Relaxed structures from a DFT study of C2H2 adsorbed on bare W(110)

They can include metastable forms and reference structures, such as a clean host or a free molecule. Learned potentials proposed many of the starting structures, and made any amorphous part.

A slab (C2H2W64), relaxed in rev-vdW-DF2 with the first 32 atoms held:
68
Lattice="10.9873 0 0 -3.6624 10.3589 0 0 0 28.0924" pbc="T T F"
W 0.916 1.295 5.016
W 3.662 1.295 5.016
W 6.409 1.295 5.016
W 9.156 1.295 5.016
W 0 3.885 5.016
W 2.747 3.885 5.016
W 5.494 3.885 5.016
W 8.24 3.885 5.016
W -0.916 6.474 5.016
W 1.831 6.474 5.016
W 4.578 6.474 5.016
W 7.325 6.474 5.016
W -1.831 9.064 5.016
W 0.916 9.064 5.016
W 3.662 9.064 5.016
W 6.409 9.064 5.016
W 0 0 7.259
W 2.747 0 7.259
W 5.494 0 7.259
W 8.24 0 7.259
W -0.916 2.59 7.259
W 1.831 2.59 7.259
W 4.578 2.59 7.259
W 7.325 2.59 7.259
W -1.831 5.179 7.259
W 0.916 5.179 7.259
W 3.662 5.179 7.259
W 6.409 5.179 7.259
W -2.747 7.77 7.259
W 0 7.77 7.259
W 2.747 7.77 7.259
W 5.494 7.77 7.259
W 0.914 1.296 9.507
W 3.653 1.282 9.487
W 6.399 1.297 9.515
W 9.155 1.296 9.498
W 0 3.885 9.501
W 2.752 3.876 9.515
W 5.494 3.885 9.526
W 8.235 3.893 9.515
W -0.914 6.474 9.507
W 1.832 6.473 9.498
W 4.587 6.472 9.515
W 7.334 6.487 9.487
W -1.831 9.064 9.51
W 0.917 9.063 9.507
W 3.662 9.064 9.501
W 6.408 9.066 9.508
W 2.761 0.02 11.662
W 8.236 0.005 11.666
W 1.817 2.594 11.671
W 4.561 2.567 11.738
W 7.343 2.577 11.709
W 10.066 2.593 11.666
W -1.818 5.175 11.671
W 0.921 5.177 11.666
W 3.643 5.193 11.709
W 6.425 5.203 11.738
W 8.226 7.75 11.662
W -0.005 7.772 11.672
W 2.751 7.765 11.666
W 5.485 7.781 11.671
W 1.84 10.348 11.671
W -3.658 10.356 11.672
C 6.081 3.469 13.211
C 4.905 4.301 13.211
H 6.493 3.178 14.191
H 4.493 4.593 14.191

A slab (C2H2W64), relaxed in vdW-DF2 with the first 32 atoms held:
68
Lattice="11.2424 0 0 -3.7475 10.5994 0 0 0 28.7448" pbc="T T F"
W 0.937 1.325 5.133
W 3.747 1.325 5.133
W 6.558 1.325 5.133
W 9.369 1.325 5.133
W 0 3.975 5.133
W 2.811 3.975 5.133
W 5.622 3.975 5.133
W 8.431 3.975 5.133
W -0.937 6.625 5.133
W 1.873 6.625 5.133
W 4.684 6.625 5.133
W 7.495 6.625 5.133
W -1.874 9.274 5.133
W 0.937 9.274 5.133
W 3.747 9.274 5.133
W 6.558 9.274 5.133
W 0 0 7.428
W 2.811 0 7.428
W 5.622 0 7.428
W 8.431 0 7.428
W -0.937 2.65 7.428
W 1.873 2.65 7.428
W 4.684 2.65 7.428
W 7.495 2.65 7.428
W -1.874 5.299 7.428
W 0.937 5.299 7.428
W 3.747 5.299 7.428
W 6.558 5.299 7.428
W -2.811 7.95 7.428
W 0 7.95 7.428
W 2.811 7.95 7.428
W 5.622 7.95 7.428
W 0.933 1.326 9.732
W 3.737 1.31 9.71
W 6.546 1.329 9.741
W 9.363 1.329 9.724
W 0 3.975 9.726
W 2.818 3.965 9.741
W 8.424 3.985 9.741
W -0.933 6.624 9.731
W 1.879 6.621 9.724
W 4.696 6.621 9.741
W 7.505 6.64 9.71
W -1.874 9.275 9.734
W 0.939 9.271 9.732
W 3.747 9.275 9.726
W 6.556 9.278 9.732
W 5.621 3.975 9.752
W 0 0 11.949
W 2.822 0.017 11.937
W 8.421 0.009 11.942
W 1.857 2.648 11.943
W 10.293 2.657 11.942
W -1.857 5.301 11.943
W 0.949 5.293 11.941
W 2.821 7.941 11.941
W 8.42 7.933 11.937
W -0.001 7.95 11.948
W 5.617 7.966 11.943
W 1.878 10.584 11.943
W 4.655 2.609 12.013
W 7.509 2.64 11.989
W 3.732 5.311 11.989
W 6.587 5.341 12.013
C 6.208 3.56 13.514
C 5.033 4.391 13.514
H 6.608 3.277 14.492
H 4.633 4.674 14.492

A slab (C2H2W64), relaxed in RPBE with the first 32 atoms held:
68
Lattice="11.0749 0 0 -3.6916 10.4415 0 0 0 28.3164" pbc="T T F"
W 0.923 1.306 5.057
W 3.691 1.306 5.057
W 6.46 1.306 5.057
W 9.229 1.306 5.057
W 0 3.916 5.057
W 2.769 3.916 5.057
W 5.538 3.916 5.057
W 8.306 3.916 5.057
W -0.923 6.526 5.057
W 1.846 6.526 5.057
W 4.615 6.526 5.057
W 7.383 6.526 5.057
W -1.846 9.136 5.057
W 0.923 9.136 5.057
W 3.691 9.136 5.057
W 6.46 9.136 5.057
W 0 0 7.317
W 2.769 0 7.317
W 5.538 0 7.317
W 8.306 0 7.317
W -0.923 2.61 7.317
W 1.846 2.61 7.317
W 4.615 2.61 7.317
W 7.384 2.61 7.317
W -1.846 5.22 7.317
W 0.923 5.22 7.317
W 3.691 5.22 7.317
W 6.46 5.22 7.317
W -2.769 7.831 7.317
W 0 7.831 7.317
W 2.769 7.831 7.317
W 5.538 7.831 7.317
W 0.92 1.306 9.586
W 3.683 1.293 9.566
W 6.449 1.308 9.594
W 9.226 1.307 9.578
W 0 3.916 9.579
W 2.775 3.906 9.594
W 5.537 3.916 9.607
W 8.3 3.925 9.594
W -0.921 6.525 9.586
W 1.849 6.524 9.578
W 4.625 6.523 9.594
W 7.392 6.538 9.566
W -1.846 9.136 9.588
W 0.924 9.134 9.586
W 3.691 9.136 9.579
W 6.459 9.138 9.586
W 2.782 0.019 11.753
W 8.301 0.005 11.758
W 1.832 2.615 11.762
W 4.598 2.588 11.838
W 7.396 2.601 11.807
W 10.145 2.614 11.758
W -1.833 5.216 11.762
W 0.929 5.218 11.758
W 3.678 5.231 11.807
W 6.476 5.243 11.837
W -0.004 7.834 11.765
W 2.774 7.826 11.758
W 5.528 7.842 11.762
W 8.292 7.812 11.753
W -3.688 10.439 11.765
W 1.855 10.431 11.762
C 6.128 3.498 13.319
C 4.946 4.334 13.319
H 6.532 3.212 14.303
H 4.542 4.62 14.303
